Relaxed structures: Fm-3m CoSi2(110) on Pnma ZrPtGe(100)

6 cells of CoSi2(110) on 4 of ZrPtGe(100), with [1-10] along [001]; the film is strained by +2.4% and −0.1% in the plane and −0.6% along its normal. The learned potential PET-MAD placed the film on the substrate, for up to three pairs of terminations. DFT then relaxed up to 6 Å on each side of the interface, with the rest of the substrate held and the rest of the film rigid, and the same atoms of each slab alone.

The interface (42 Co, 32 Ge, 32 Pt, 84 Si and 32 Zr atoms), relaxed in r2SCAN+rVV10:
222
Lattice="0 7.6849 0 -15.9098 0 0 0 0 38.4" pbc="T T F"
Ge -12.924 2.734 6.708
Ge -8.947 2.734 6.708
Ge -4.969 2.734 6.708
Ge -0.992 2.734 6.708
Pt -14.916 4.283 6.832
Pt -10.939 4.283 6.832
Pt -6.962 4.283 6.832
Pt -2.984 4.283 6.832
Ge -14.915 6.88 7.009
Ge -10.938 6.88 7.009
Ge -6.961 6.88 7.009
Ge -2.983 6.88 7.009
Pt -12.928 0.495 7.916
Pt -8.95 0.495 7.916
Pt -4.973 0.495 7.916
Pt -0.996 0.495 7.916
Zr -12.924 5.322 8.475
Zr -8.947 5.322 8.475
Zr -4.969 5.322 8.475
Zr -0.992 5.322 8.475
Zr -14.915 2.364 8.817
Zr -10.938 2.364 8.817
Zr -6.961 2.364 8.817
Zr -2.983 2.364 8.817
Pt -14.913 7.16 9.72
Pt -10.936 7.16 9.72
Pt -6.958 7.16 9.72
Pt -2.981 7.16 9.72
Ge -12.926 0.924 10.389
Ge -8.948 0.924 10.389
Ge -4.971 0.924 10.389
Ge -0.994 0.924 10.389
Ge -14.916 4.738 10.441
Ge -10.938 4.738 10.441
Ge -6.961 4.738 10.441
Ge -2.983 4.738 10.441
Pt -12.925 3.332 11.088
Pt -8.948 3.332 11.088
Pt -4.971 3.332 11.088
Pt -0.993 3.332 11.088
Zr -12.927 6.282 11.879
Zr -8.949 6.282 11.879
Zr -4.972 6.282 11.879
Zr -0.994 6.282 11.879
Zr -14.915 1.403 12.242
Zr -10.938 1.403 12.242
Zr -6.96 1.403 12.242
Zr -2.983 1.403 12.242
Pt -14.915 4.336 13.024
Pt -10.938 4.336 13.024
Pt -6.96 4.336 13.024
Pt -2.983 4.336 13.024
Ge -12.927 2.897 13.667
Ge -8.93 2.907 13.684
Ge -4.971 2.89 13.689
Ge -1.013 2.907 13.684
Ge -14.921 6.741 13.773
Ge -10.931 6.741 13.773
Ge -6.947 6.752 13.776
Ge -2.995 6.752 13.776
Pt -12.926 0.435 14.413
Pt -8.941 0.478 14.383
Pt -1.001 0.478 14.383
Pt -4.971 0.454 14.458
Zr -12.926 5.223 15.22
Zr -8.935 5.227 15.192
Zr -4.971 5.228 15.217
Zr -1.007 5.227 15.193
Zr -14.904 2.393 15.499
Zr -10.948 2.393 15.499
Zr -6.898 2.385 15.599
Zr -3.044 2.385 15.599
Pt -14.902 7.087 16.439
Pt -10.949 7.087 16.439
Pt -6.911 7.163 16.453
Pt -3.03 7.163 16.453
Ge -8.954 0.901 16.904
Ge -0.988 0.9 16.904
Ge -12.926 1.005 16.971
Ge -14.793 4.643 17.136
Ge -11.057 4.642 17.136
Ge -6.846 4.681 17.155
Ge -3.094 4.68 17.155
Ge -4.97 1.234 17.295
Pt -8.935 3.412 17.619
Pt -1.005 3.412 17.62
Zr -8.977 6.18 18.399
Zr -0.965 6.18 18.4
Pt -4.97 3.537 18.476
Zr -4.97 6.515 18.485
Pt -12.925 3.626 18.587
Zr -14.944 1.631 18.702
Zr -10.907 1.631 18.7
Zr -12.924 6.47 18.708
Zr -7.42 1.45 19.097
Zr -2.519 1.45 19.099
Si -9.047 3.708 20.14
Si -0.89 3.708 20.141
Co -4.97 1.348 20.456
Si -6.209 3.342 20.643
Si -3.731 3.342 20.643
Si -14.286 3.647 20.647
Si -11.561 3.646 20.647
Co -15.578 5.596 20.584
Co -10.27 5.595 20.584
Co -4.969 5.187 20.674
Si -6.328 7.099 20.703
Si -3.611 7.098 20.704
Si -14.419 7.54 20.738
Si -11.428 7.539 20.736
Si -8.941 7.451 20.778
Si -0.997 7.452 20.778
Co -15.807 1.809 20.955
Co -10.04 1.808 20.952
Co -7.814 3.269 22.187
Co -2.124 3.269 22.187
Si -6.268 1.402 22.422
Si -3.67 1.401 22.422
Si -8.945 5.3 22.431
Si -0.993 5.3 22.431
Co -12.923 7.332 22.434
Si -14.18 1.59 22.54
Si -11.665 1.591 22.539
Co -12.924 3.498 22.475
Si -6.367 5.189 22.47
Si -3.571 5.188 22.47
Si -14.208 5.415 22.469
Si -11.639 5.415 22.469
Co -7.556 7.136 22.566
Co -2.382 7.136 22.566
Si -8.778 1.318 22.716
Si -1.161 1.318 22.716
Co -15.573 1.473 24.338
Co -10.274 1.472 24.339
Co -4.969 1.474 24.287
Si -6.337 3.329 24.263
Si -3.6 3.329 24.263
Si -8.967 3.401 24.303
Si -0.97 3.401 24.303
Co -4.969 5.195 24.285
Co -15.576 5.299 24.292
Co -10.271 5.299 24.292
Si -14.266 7.236 24.334
Si -11.581 7.236 24.335
Si -14.27 3.411 24.357
Si -11.576 3.411 24.357
Si -8.987 7.184 24.381
Si -6.223 7.179 24.382
Si -3.715 7.179 24.382
Si -0.951 7.184 24.381
Si -14.229 1.446 26.189
Si -11.618 1.447 26.19
Si -8.926 1.446 26.189
Si -6.314 1.447 26.19
Si -3.623 1.446 26.189
Si -1.011 1.447 26.19
Co -12.923 3.368 26.189
Co -7.62 3.368 26.189
Co -2.317 3.368 26.189
Si -14.229 5.288 26.189
Si -11.618 5.29 26.19
Si -8.926 5.288 26.189
Si -6.314 5.29 26.19
Si -3.623 5.288 26.189
Si -1.011 5.29 26.19
Co -12.923 7.21 26.189
Co -7.62 7.21 26.189
Co -2.317 7.21 26.189
Si -14.273 3.367 28.028
Si -11.573 3.366 28.029
Si -8.97 3.367 28.028
Si -6.27 3.366 28.029
Si -3.667 3.367 28.028
Si -0.967 3.366 28.029
Si -14.273 7.209 28.028
Si -11.573 7.208 28.029
Si -8.97 7.209 28.028
Si -6.27 7.208 28.029
Si -3.667 7.209 28.028
Si -0.967 7.208 28.029
Co -15.577 1.443 28.056
Co -10.273 1.443 28.056
Co -4.97 1.443 28.056
Co -15.577 5.285 28.056
Co -10.273 5.285 28.056
Co -4.97 5.285 28.056
Si -14.237 1.446 29.912
Si -11.616 1.446 29.908
Si -8.934 1.446 29.912
Si -6.312 1.446 29.908
Si -3.631 1.446 29.912
Si -1.009 1.446 29.908
Co -12.927 3.365 29.898
Co -7.624 3.365 29.898
Co -2.321 3.365 29.898
Si -14.237 5.289 29.912
Si -11.616 5.289 29.908
Si -8.934 5.289 29.912
Si -6.312 5.289 29.908
Si -3.631 5.289 29.912
Si -1.009 5.289 29.908
Co -12.927 7.207 29.898
Co -7.624 7.207 29.898
Co -2.321 7.207 29.898
Co -15.582 1.45 31.723
Co -10.279 1.45 31.723
Co -4.976 1.45 31.723
Si -14.344 3.373 31.664
Si -11.516 3.371 31.667
Si -9.04 3.373 31.664
Si -6.213 3.371 31.667
Si -3.737 3.373 31.664
Si -0.91 3.371 31.667
Co -15.582 5.292 31.723
Co -10.279 5.292 31.723
Co -4.976 5.292 31.723
Si -14.344 7.215 31.664
Si -11.516 7.214 31.667
Si -9.04 7.215 31.664
Si -6.213 7.214 31.667
Si -3.737 7.215 31.664
Si -0.91 7.214 31.667

The strained slab of Fm-3m CoSi2(110) alone (42 Co and 84 Si atoms), relaxed in r2SCAN+rVV10:
126
Lattice="0 7.6849 0 -15.9098 0 0 0 0 25.6" pbc="T T F"
Co -15.572 1.418 7.204
Co -10.269 1.418 7.204
Co -4.966 1.418 7.204
Co -15.572 5.261 7.204
Co -10.269 5.261 7.204
Co -4.966 5.261 7.204
Si -14.295 3.34 7.307
Si -11.546 3.339 7.306
Si -8.992 3.34 7.307
Si -6.243 3.339 7.306
Si -3.689 3.34 7.307
Si -0.94 3.339 7.306
Si -14.295 7.182 7.307
Si -11.546 7.182 7.306
Si -8.992 7.182 7.307
Si -6.243 7.182 7.306
Si -3.689 7.182 7.307
Si -0.94 7.182 7.306
Si -14.242 1.418 9.069
Si -11.599 1.418 9.069
Si -8.938 1.418 9.069
Si -6.296 1.418 9.069
Si -3.635 1.418 9.069
Si -0.993 1.418 9.069
Co -12.92 3.339 9.082
Co -7.617 3.339 9.082
Co -2.314 3.339 9.082
Si -14.242 5.26 9.069
Si -11.599 5.261 9.069
Si -8.938 5.26 9.069
Si -6.296 5.261 9.069
Si -3.635 5.26 9.069
Si -0.993 5.261 9.069
Co -12.92 7.181 9.082
Co -7.617 7.181 9.082
Co -2.314 7.181 9.082
Co -15.571 1.418 10.927
Co -10.268 1.418 10.927
Co -4.965 1.418 10.927
Co -15.571 5.26 10.927
Co -10.268 5.26 10.927
Co -4.965 5.26 10.927
Si -14.279 3.339 10.952
Si -11.56 3.339 10.952
Si -8.976 3.339 10.952
Si -6.257 3.339 10.952
Si -3.672 3.339 10.952
Si -0.954 3.339 10.952
Si -14.279 7.182 10.952
Si -11.56 7.182 10.952
Si -8.976 7.182 10.952
Si -6.257 7.182 10.952
Si -3.672 7.182 10.952
Si -0.954 7.182 10.952
Si -14.225 1.417 12.8
Si -11.614 1.418 12.801
Si -8.922 1.417 12.8
Si -6.31 1.418 12.801
Si -3.619 1.417 12.8
Si -1.007 1.418 12.801
Co -12.919 3.339 12.801
Co -7.616 3.339 12.801
Co -2.313 3.339 12.801
Si -14.225 5.259 12.8
Si -11.614 5.261 12.801
Si -8.922 5.259 12.8
Si -6.31 5.261 12.801
Si -3.619 5.259 12.8
Si -1.007 5.261 12.801
Co -12.919 7.181 12.801
Co -7.616 7.181 12.801
Co -2.313 7.181 12.801
Si -14.269 3.338 14.639
Si -11.569 3.337 14.64
Si -8.966 3.338 14.639
Si -6.266 3.337 14.64
Si -3.663 3.338 14.639
Si -0.963 3.337 14.64
Si -14.269 7.18 14.639
Si -11.569 7.179 14.64
Si -8.966 7.18 14.639
Si -6.266 7.179 14.64
Si -3.663 7.18 14.639
Si -0.963 7.179 14.64
Co -15.573 1.413 14.667
Co -10.269 1.413 14.667
Co -4.966 1.413 14.667
Co -15.573 5.256 14.667
Co -10.269 5.256 14.667
Co -4.966 5.256 14.667
Si -14.233 1.417 16.523
Si -11.612 1.417 16.519
Si -8.93 1.417 16.523
Si -6.308 1.417 16.519
Si -3.627 1.417 16.523
Si -1.005 1.417 16.519
Co -12.923 3.336 16.509
Co -7.62 3.336 16.509
Co -2.317 3.336 16.509
Si -14.233 5.259 16.523
Si -11.612 5.259 16.519
Si -8.93 5.259 16.523
Si -6.308 5.259 16.519
Si -3.627 5.259 16.523
Si -1.005 5.259 16.519
Co -12.923 7.178 16.509
Co -7.62 7.178 16.509
Co -2.317 7.178 16.509
Co -15.579 1.421 18.334
Co -10.275 1.421 18.334
Co -4.972 1.421 18.334
Si -14.339 3.344 18.276
Si -11.512 3.342 18.278
Si -9.036 3.344 18.276
Si -6.209 3.342 18.278
Si -3.733 3.344 18.276
Si -0.906 3.342 18.278
Co -15.579 5.263 18.334
Co -10.275 5.263 18.334
Co -4.972 5.263 18.334
Si -14.339 7.186 18.276
Si -11.512 7.185 18.278
Si -9.036 7.186 18.276
Si -6.209 7.185 18.278
Si -3.733 7.186 18.276
Si -0.906 7.185 18.278

The interface (42 Co, 32 Ge, 32 Pt, 84 Si and 32 Zr atoms), relaxed in r2SCAN+rVV10:
222
Lattice="0 7.6849 0 -15.9098 0 0 0 0 38.4" pbc="T T F"
Zr -14.916 1.4 6.584
Zr -10.939 1.4 6.584
Zr -6.961 1.4 6.584
Zr -2.984 1.4 6.584
Ge -12.928 2.871 7.439
Ge -8.951 2.871 7.439
Ge -4.973 2.871 7.439
Ge -0.996 2.871 7.439
Pt -14.917 4.299 7.614
Pt -10.939 4.299 7.614
Pt -6.962 4.299 7.614
Pt -2.984 4.299 7.614
Ge -14.917 6.72 7.663
Ge -10.939 6.72 7.663
Ge -6.962 6.72 7.663
Ge -2.984 6.72 7.663
Pt -12.926 0.449 8.587
Pt -8.949 0.449 8.587
Pt -4.971 0.449 8.587
Pt -0.994 0.449 8.587
Zr -12.927 5.329 9.281
Zr -8.95 5.329 9.281
Zr -4.972 5.329 9.281
Zr -0.995 5.329 9.281
Zr -14.916 2.375 9.654
Zr -10.938 2.375 9.654
Zr -6.961 2.375 9.654
Zr -2.984 2.375 9.654
Pt -14.914 7.194 10.468
Pt -10.936 7.194 10.468
Pt -6.959 7.194 10.468
Pt -2.981 7.194 10.468
Ge -12.926 0.923 11.142
Ge -8.949 0.923 11.142
Ge -4.971 0.923 11.142
Ge -0.994 0.923 11.142
Ge -14.917 4.757 11.209
Ge -10.939 4.757 11.209
Ge -6.962 4.757 11.209
Ge -2.985 4.757 11.209
Pt -12.927 3.349 11.862
Pt -8.949 3.349 11.862
Pt -4.972 3.349 11.862
Pt -0.994 3.349 11.862
Zr -12.927 6.282 12.644
Zr -8.949 6.282 12.644
Zr -4.972 6.282 12.644
Zr -0.994 6.282 12.644
Zr -14.915 1.403 13.007
Zr -10.938 1.403 13.007
Zr -6.96 1.403 13.007
Zr -2.983 1.403 13.007
Pt -14.915 4.336 13.79
Pt -10.938 4.336 13.79
Pt -6.96 4.336 13.79
Pt -2.983 4.336 13.79
Ge -12.94 2.889 14.474
Ge -8.933 2.893 14.468
Ge -4.943 2.937 14.508
Ge -1.026 2.942 14.498
Ge -14.945 6.766 14.532
Ge -10.935 6.783 14.516
Ge -6.928 6.758 14.532
Ge -2.99 6.769 14.508
Pt -12.941 0.484 15.194
Pt -8.926 0.487 15.158
Pt -4.966 0.514 15.175
Pt -1.018 0.519 15.165
Zr -12.914 5.232 15.892
Zr -8.942 5.231 15.895
Zr -4.885 5.293 16.035
Zr -1.085 5.301 16.025
Zr -15.001 2.377 16.338
Zr -10.934 2.434 16.333
Zr -6.89 2.346 16.358
Zr -2.975 2.444 16.529
Pt -6.918 7.244 17.096
Pt -14.957 7.292 17.085
Pt -10.912 7.322 17.085
Pt -2.985 7.327 17.052
Ge -6.929 4.728 17.724
Ge -14.943 4.778 17.669
Ge -10.948 4.818 17.769
Ge -8.922 1.078 17.912
Ge -12.956 1.242 17.925
Ge -1.036 0.832 18.16
Ge -4.918 0.851 18.168
Ge -2.953 5.011 18.18
Pt -9.004 3.439 18.421
Pt -4.935 3.333 18.586
Pt -0.962 3.318 18.586
Pt -12.959 3.627 18.618
Zr -12.929 6.512 18.927
Zr -8.907 6.324 18.978
Zr -5.434 6.104 19.58
Zr -0.385 6.08 19.633
Si -14.984 3.376 20.258
Si -6.855 3.672 20.381
Co -13.275 1.76 20.508
Co -2.9 2.233 20.533
Co -8.308 1.909 20.559
Si -4.09 0.36 20.678
Si -1.671 0.372 20.666
Co -2.896 5.998 20.681
Si -14.58 0.039 20.82
Si -6.964 0.167 20.817
Si -9.408 3.922 20.786
Si -4.125 4.048 20.762
Si -1.671 4.03 20.788
Co -13.829 5.3 20.836
Si -11.86 0.072 20.886
Si -12.186 3.782 20.86
Si -9.415 0.022 21.091
Co -7.928 5.652 21.093
Co -0.044 4.058 22.31
Co -0.212 0.175 22.438
Si -14.719 2.055 22.437
Co -5.662 4.169 22.37
Co -5.437 0.283 22.506
Si -6.858 2.135 22.463
Si -1.484 2.142 22.48
Si -4.2 2.203 22.491
Co -10.816 3.924 22.546
Si -1.511 5.965 22.541
Si -12.112 1.976 22.581
Si -9.502 2.041 22.598
Si -12.19 5.809 22.557
Si -4.159 6.022 22.579
Si -9.546 5.817 22.709
Si -14.835 5.989 22.696
Co -10.813 0.06 22.78
Si -6.661 6.134 22.803
Co -2.829 2.176 24.329
Si -1.467 4.047 24.343
Si -14.802 0.207 24.414
Si -6.803 0.25 24.448
Si -4.11 0.225 24.416
Si -1.532 0.218 24.389
Co -13.498 2.108 24.375
Co -8.111 2.123 24.384
Si -14.771 4.015 24.389
Si -12.163 4.011 24.438
Si -6.825 4.014 24.423
Si -4.19 4.06 24.36
Co -2.821 5.936 24.386
Co -13.472 5.956 24.446
Si -12.237 0.195 24.516
Si -9.366 0.191 24.503
Si -9.442 4.002 24.451
Co -8.112 5.936 24.451
Co -10.792 0.199 26.276
Co -5.488 0.199 26.276
Co -0.185 0.199 26.276
Si -14.789 2.121 26.277
Si -12.097 2.119 26.276
Si -9.486 2.121 26.277
Si -6.794 2.119 26.276
Si -4.183 2.121 26.277
Si -1.491 2.119 26.276
Co -10.792 4.041 26.276
Co -5.488 4.041 26.276
Co -0.185 4.041 26.276
Si -14.789 5.963 26.277
Si -12.097 5.962 26.276
Si -9.486 5.963 26.277
Si -6.794 5.962 26.276
Si -4.183 5.963 26.277
Si -1.491 5.962 26.276
Si -14.745 0.197 28.116
Si -12.141 0.198 28.115
Si -9.442 0.197 28.116
Si -6.838 0.198 28.115
Si -4.138 0.197 28.116
Si -1.535 0.198 28.115
Co -13.445 2.116 28.143
Co -8.142 2.116 28.143
Co -2.838 2.116 28.143
Si -14.745 4.039 28.116
Si -12.141 4.04 28.115
Si -9.442 4.039 28.116
Si -6.838 4.04 28.115
Si -4.138 4.039 28.116
Si -1.535 4.04 28.115
Co -13.445 5.958 28.143
Co -8.142 5.958 28.143
Co -2.838 5.958 28.143
Co -10.795 0.196 29.985
Co -5.492 0.196 29.985
Co -0.189 0.196 29.985
Si -14.787 2.12 29.995
Si -12.105 2.12 29.999
Si -9.484 2.12 29.995
Si -6.802 2.12 29.999
Si -4.181 2.12 29.995
Si -1.499 2.12 29.999
Co -10.795 4.038 29.985
Co -5.492 4.038 29.985
Co -0.189 4.038 29.985
Si -14.787 5.962 29.995
Si -12.105 5.962 29.999
Si -9.484 5.962 29.995
Si -6.802 5.962 29.999
Si -4.181 5.962 29.995
Si -1.499 5.962 29.999
Si -14.688 0.202 31.754
Si -12.212 0.204 31.752
Si -9.384 0.202 31.754
Si -6.909 0.204 31.752
Si -4.081 0.202 31.754
Si -1.605 0.204 31.752
Co -13.451 2.123 31.81
Co -8.147 2.123 31.81
Co -2.844 2.123 31.81
Si -14.688 4.045 31.754
Si -12.212 4.046 31.752
Si -9.384 4.045 31.754
Si -6.909 4.046 31.752
Si -4.081 4.045 31.754
Si -1.605 4.046 31.752
Co -13.451 5.966 31.81
Co -8.147 5.966 31.81
Co -2.844 5.966 31.81

The interface (42 Co, 32 Ge, 32 Pt, 84 Si and 32 Zr atoms), relaxed in r2SCAN+rVV10:
222
Lattice="0 7.6849 0 -15.9098 0 0 0 0 38.4" pbc="T T F"
Zr -12.932 6.164 6.76
Zr -8.954 6.164 6.76
Zr -4.977 6.164 6.76
Zr -0.999 6.164 6.76
Zr -14.92 1.396 7.001
Zr -10.943 1.396 7.001
Zr -6.965 1.396 7.001
Zr -2.988 1.396 7.001
Pt -14.917 4.449 7.656
Pt -10.939 4.449 7.656
Pt -6.962 4.449 7.656
Pt -2.984 4.449 7.656
Ge -12.929 2.982 8.018
Ge -8.952 2.982 8.018
Ge -4.974 2.982 8.018
Ge -0.997 2.982 8.018
Ge -14.921 6.823 8.53
Ge -10.943 6.823 8.53
Ge -6.966 6.823 8.53
Ge -2.988 6.823 8.53
Pt -12.931 0.582 9.07
Pt -8.953 0.582 9.07
Pt -4.976 0.582 9.07
Pt -0.998 0.582 9.07
Zr -12.927 5.241 9.843
Zr -8.95 5.241 9.843
Zr -4.972 5.241 9.843
Zr -0.995 5.241 9.843
Zr -14.92 2.471 10.126
Zr -10.942 2.471 10.126
Zr -6.965 2.471 10.126
Zr -2.987 2.471 10.126
Pt -14.913 7.189 11.065
Pt -10.935 7.189 11.065
Pt -6.958 7.189 11.065
Pt -2.981 7.189 11.065
Ge -12.927 0.932 11.652
Ge -8.949 0.932 11.652
Ge -4.972 0.932 11.652
Ge -0.994 0.932 11.652
Ge -14.915 4.774 11.714
Ge -10.938 4.774 11.714
Ge -6.96 4.774 11.714
Ge -2.983 4.774 11.714
Pt -12.927 3.349 12.388
Pt -8.949 3.349 12.388
Pt -4.972 3.349 12.388
Pt -0.994 3.349 12.388
Zr -12.927 6.282 13.171
Zr -8.949 6.282 13.171
Zr -4.972 6.282 13.171
Zr -0.994 6.282 13.171
Zr -14.915 1.403 13.533
Zr -10.938 1.403 13.533
Zr -6.96 1.403 13.533
Zr -2.983 1.403 13.533
Pt -14.915 4.325 14.32
Pt -10.936 4.342 14.382
Pt -6.96 4.35 14.377
Pt -2.984 4.342 14.383
Ge -12.9 2.946 15.011
Ge -8.946 2.912 14.984
Ge -4.974 2.912 14.984
Ge -1.02 2.946 15.011
Ge -6.96 6.751 15.032
Ge -14.915 6.73 15.101
Ge -10.943 6.757 15.099
Ge -2.977 6.757 15.098
Pt -12.925 0.484 15.52
Pt -0.995 0.483 15.52
Pt -8.988 0.474 15.71
Pt -4.932 0.474 15.71
Zr -9.034 5.265 16.526
Zr -4.885 5.265 16.527
Zr -13.003 5.265 16.572
Zr -0.916 5.264 16.572
Zr -14.914 2.244 16.795
Zr -6.96 2.41 16.843
Zr -10.822 2.294 16.962
Zr -3.096 2.294 16.961
Pt -6.96 7.216 17.487
Ge -13.006 0.573 18.052
Ge -0.911 0.573 18.052
Pt -10.714 7.241 18.055
Pt -3.203 7.24 18.055
Ge -6.959 4.839 18.323
Ge -14.914 4.471 18.467
Ge -11.048 4.803 18.539
Ge -2.871 4.803 18.54
Ge -8.72 0.829 18.623
Ge -5.197 0.828 18.622
Pt -12.94 3.032 18.651
Pt -0.978 3.032 18.651
Pt -14.913 6.849 18.659
Pt -9.024 3.39 18.786
Pt -4.894 3.389 18.785
Co -12.166 0.93 20.306
Co -1.749 0.93 20.307
Co -6.958 0.536 20.366
Si -10.814 2.806 20.524
Si -3.102 2.806 20.523
Si -10.981 6.623 20.456
Si -2.935 6.623 20.456
Co -6.958 4.497 20.585
Si -13.493 6.585 20.613
Si -0.423 6.584 20.613
Co -12.175 4.67 20.66
Co -1.741 4.67 20.66
Si -8.208 6.377 20.676
Si -5.707 6.378 20.676
Si -8.159 2.524 20.776
Si -5.757 2.524 20.776
Si -13.437 2.755 20.872
Si -0.479 2.755 20.871
Co -9.646 6.47 22.317
Co -4.269 6.47 22.317
Si -10.938 0.738 22.35
Si -8.287 0.652 22.418
Si -5.628 0.652 22.418
Si -2.977 0.738 22.351
Si -13.552 0.765 22.377
Si -0.363 0.766 22.377
Co -14.912 2.678 22.433
Co -14.913 6.588 22.384
Co -9.579 2.591 22.458
Co -4.336 2.591 22.458
Si -10.893 4.533 22.48
Si -8.299 4.545 22.479
Si -5.616 4.545 22.479
Si -3.022 4.533 22.479
Si -13.609 4.673 22.463
Si -0.306 4.673 22.462
Co -12.252 0.735 24.24
Co -6.957 0.704 24.249
Co -1.662 0.735 24.241
Si -8.24 2.641 24.319
Si -5.674 2.641 24.319
Si -13.559 2.661 24.305
Si -10.968 2.662 24.291
Si -2.946 2.662 24.291
Si -0.356 2.661 24.305
Co -12.265 4.592 24.291
Co -6.957 4.577 24.295
Co -1.649 4.592 24.291
Si -13.566 6.518 24.292
Si -10.947 6.507 24.262
Si -8.284 6.479 24.27
Si -5.63 6.479 24.27
Si -2.968 6.507 24.262
Si -0.348 6.518 24.292
Si -13.606 0.736 26.143
Si -10.915 0.734 26.142
Si -8.303 0.736 26.143
Si -5.611 0.734 26.142
Si -3 0.736 26.143
Si -0.308 0.734 26.142
Co -14.912 2.656 26.143
Co -9.609 2.656 26.143
Co -4.306 2.656 26.143
Si -13.606 4.578 26.143
Si -10.915 4.576 26.142
Si -8.303 4.578 26.143
Si -5.611 4.576 26.142
Si -3 4.578 26.143
Si -0.308 4.576 26.142
Co -14.912 6.498 26.143
Co -9.609 6.498 26.143
Co -4.306 6.498 26.143
Co -12.262 0.731 28.009
Co -6.959 0.731 28.009
Co -1.656 0.731 28.009
Si -13.562 2.654 27.982
Si -10.958 2.655 27.981
Si -8.259 2.654 27.982
Si -5.655 2.655 27.981
Si -2.955 2.654 27.982
Si -0.352 2.655 27.981
Co -12.262 4.573 28.009
Co -6.959 4.573 28.009
Co -1.656 4.573 28.009
Si -13.562 6.496 27.982
Si -10.958 6.497 27.981
Si -8.259 6.496 27.982
Si -5.655 6.497 27.981
Si -2.955 6.496 27.982
Si -0.352 6.497 27.981
Si -13.604 0.734 29.861
Si -10.922 0.734 29.865
Si -8.301 0.734 29.861
Si -5.619 0.734 29.865
Si -2.998 0.734 29.861
Si -0.316 0.734 29.865
Co -14.916 2.653 29.851
Co -9.613 2.653 29.851
Co -4.309 2.653 29.851
Si -13.604 4.577 29.861
Si -10.922 4.577 29.865
Si -8.301 4.577 29.861
Si -5.619 4.577 29.865
Si -2.998 4.577 29.861
Si -0.316 4.577 29.865
Co -14.916 6.495 29.851
Co -9.613 6.495 29.851
Co -4.309 6.495 29.851
Si -13.505 2.659 31.62
Si -11.029 2.661 31.618
Si -8.201 2.659 31.62
Si -5.726 2.661 31.618
Si -2.898 2.659 31.62
Si -0.423 2.661 31.618
Si -13.505 6.502 31.62
Si -11.029 6.503 31.618
Si -8.201 6.502 31.62
Si -5.726 6.503 31.618
Si -2.898 6.502 31.62
Si -0.423 6.503 31.618
Co -12.268 0.738 31.676
Co -6.965 0.738 31.676
Co -1.661 0.738 31.676
Co -12.268 4.58 31.676
Co -6.965 4.58 31.676
Co -1.661 4.58 31.676
